Relaxed structures from a DFT study of the etch step (*Si)SiF3 + F(g) → *Si• + SiF4(g) (F• breaking the last Si-Si back bond; once the site has reacted with 2 HF) on Si(111), with one H on each top Si atom

They can include metastable forms and reference structures, such as a clean host or a free molecule. Learned potentials proposed many of the starting structures, and made any amorphous part.

A slab (H19Si53, net moment 1 μB), relaxed in r2SCAN+rVV10 with the first 27 atoms held:
72
Lattice="11.531 0 0 -5.7655 9.9861 0 0 0 25" pbc="T T F"
H 1.922 1.11 6
H 5.765 1.11 6
H 9.609 1.11 6
H 0 4.438 6
H 3.844 4.438 6
H 7.687 4.438 6
H -1.922 7.767 6
H 1.922 7.767 6
H 5.766 7.767 6
Si 1.922 1.11 7.496
Si 5.765 1.11 7.496
Si 9.609 1.11 7.496
Si 0 4.438 7.496
Si 3.844 4.438 7.496
Si 7.687 4.438 7.496
Si -1.922 7.767 7.496
Si 1.922 7.767 7.496
Si 5.766 7.767 7.496
Si 0 0 8.28
Si 3.844 0 8.28
Si 7.687 0 8.28
Si -1.922 3.329 8.28
Si 1.922 3.329 8.28
Si 5.766 3.329 8.28
Si -3.844 6.657 8.28
Si 0 6.657 8.28
Si 3.844 6.657 8.28
Si 3.844 0.004 10.627
Si 7.69 0.001 10.63
Si 11.528 0.001 10.63
Si -1.922 3.332 10.628
Si 1.918 3.329 10.63
Si 5.77 3.329 10.63
Si -3.845 6.664 10.627
Si 0.003 6.664 10.627
Si 3.844 6.653 10.635
Si -0.003 2.219 11.417
Si 3.844 2.228 11.415
Si 7.691 2.219 11.417
Si 1.918 5.545 11.42
Si 5.772 5.545 11.419
Si -1.921 5.555 11.405
Si -3.843 8.884 11.418
Si 0 8.884 11.419
Si 3.844 8.872 11.418
Si 3.842 2.144 13.741
Si -0.013 2.222 13.768
Si 7.702 2.223 13.768
Si -1.919 5.572 13.75
Si 1.829 5.561 13.768
Si 5.861 5.556 13.767
Si -3.85 8.887 13.77
Si 0.004 8.893 13.77
Si 3.843 8.858 13.77
H 2.965 4.778 14.318
H 4.73 4.761 14.309
Si 1.911 1.124 14.538
Si 5.776 1.129 14.538
Si 9.61 1.091 14.53
Si -0.052 4.439 14.534
Si 7.745 4.44 14.533
Si -1.921 7.787 14.528
Si 1.914 7.769 14.54
Si 5.77 7.764 14.541
H 1.917 1.113 16.033
H 5.772 1.116 16.032
H 9.61 1.096 16.026
H -0.06 4.446 16.03
H 7.751 4.446 16.029
H -1.921 7.77 16.024
H 1.91 7.78 16.036
H 5.776 7.775 16.037
